Relaxed structures: Fm-3m Ag(110) on I41/amd ThCl4(101)

4 cells of Ag(110) on 1 of ThCl4(101), with [1-11] along [1-1-1]; the film is strained by +4.1% and −1.9% in the plane and −1.1% along its normal. The learned potential PET-MAD placed the film on the substrate, for up to three pairs of terminations. DFT then relaxed up to 6 Å on each side of the interface, with the rest of the substrate held and the rest of the film rigid, and the same atoms of each slab alone.

The interface (Ag32Cl32Th8), relaxed in r2SCAN+rVV10:
72
Lattice="7.0828 0 0 1.9781 6.8009 0 0 0 46.08" pbc="T T F"
Cl 1.329 1.014 6.59
Cl 4.927 3.7 7.4
Cl 4.715 0.202 7.839
Cl 1.523 4.472 7.844
Th 2.759 2.068 8.43
Th 6.336 4.753 9.596
Cl 7.585 2.384 10.123
Cl 4.401 6.602 10.114
Cl 4.152 3.109 10.516
Cl 8.216 6.18 10.969
Cl 6.011 4.511 12.536
Cl 1.096 0.822 13.082
Cl 4.637 1.496 13.438
Cl 2.731 4.035 13.438
Th 7.912 5.939 13.867
Th 2.393 1.796 15.272
Cl 7.574 3.7 15.701
Cl 5.668 6.239 15.701
Cl 0.149 0.112 16.057
Cl 4.295 3.223 16.603
Cl 2.054 1.542 18.155
Cl 6.2 4.654 18.701
Cl 5.858 1.065 19.057
Cl 2.659 5.327 19.057
Th 3.956 2.969 19.486
Th 7.498 5.628 20.891
Cl 3.618 0.731 21.32
Cl 1.712 3.27 21.32
Cl 5.253 3.943 21.676
Cl 0.338 0.254 22.222
Cl 7.172 5.38 23.805
Cl 2.231 1.701 24.322
Cl 5.73 2.3 24.552
Cl 3.82 4.885 24.564
Th 0.031 0.033 25.103
Th 3.605 2.723 26.473
Cl 4.9 0.348 26.988
Cl 1.696 4.634 26.987
Cl 1.358 1.026 27.355
Cl 5.513 4.113 27.567
Ag 7.004 2.503 29.748
Ag 4.462 5.884 29.746
Ag 4.733 0.811 29.76
Ag 2.212 4.168 29.751
Ag 2.341 1.645 31.01
Ag 4.596 3.338 31.045
Ag 2.052 6.744 31.039
Ag 6.88 5.052 31.065
Ag 4.755 0.797 32.518
Ag 7.018 2.5 32.505
Ag 2.198 4.204 32.517
Ag 4.464 5.903 32.504
Ag 2.344 1.652 33.891
Ag 4.609 3.353 33.901
Ag 6.873 5.051 33.915
Ag 2.06 6.755 33.909
Ag 4.754 0.803 35.332
Ag 7.019 2.503 35.332
Ag 2.201 4.204 35.332
Ag 4.467 5.904 35.332
Ag 2.348 1.656 36.726
Ag 4.613 3.356 36.726
Ag 6.878 5.057 36.726
Ag 2.061 6.757 36.726
Ag 4.753 0.803 38.227
Ag 7.018 2.503 38.227
Ag 2.2 4.204 38.227
Ag 4.465 5.904 38.227
Ag 2.343 1.653 39.499
Ag 4.608 3.354 39.499
Ag 6.873 5.054 39.499
Ag 2.056 6.754 39.499

The strained slab of Fm-3m Ag(110) alone (Ag32), relaxed in r2SCAN+rVV10:
32
Lattice="7.0828 0 0 1.9781 6.8009 0 0 0 23.04" pbc="T T F"
Ag 4.762 0.81 6.636
Ag 7.027 2.51 6.637
Ag 2.208 4.211 6.637
Ag 4.474 5.911 6.635
Ag 2.353 1.659 7.905
Ag 4.617 3.36 7.906
Ag 6.882 5.061 7.906
Ag 2.065 6.759 7.907
Ag 4.759 0.808 9.415
Ag 7.025 2.511 9.415
Ag 2.206 4.21 9.415
Ag 4.471 5.911 9.416
Ag 2.348 1.659 10.8
Ag 4.613 3.357 10.8
Ag 6.879 5.059 10.8
Ag 2.061 6.759 10.801
Ag 4.756 0.807 12.238
Ag 7.021 2.507 12.238
Ag 2.203 4.207 12.238
Ag 4.469 5.908 12.238
Ag 2.35 1.66 13.632
Ag 4.615 3.36 13.632
Ag 6.88 5.06 13.632
Ag 2.063 6.761 13.632
Ag 4.754 0.807 15.133
Ag 7.02 2.507 15.133
Ag 2.202 4.207 15.133
Ag 4.467 5.907 15.133
Ag 2.345 1.657 16.404
Ag 4.61 3.357 16.404
Ag 6.875 5.058 16.404
Ag 2.057 6.758 16.404
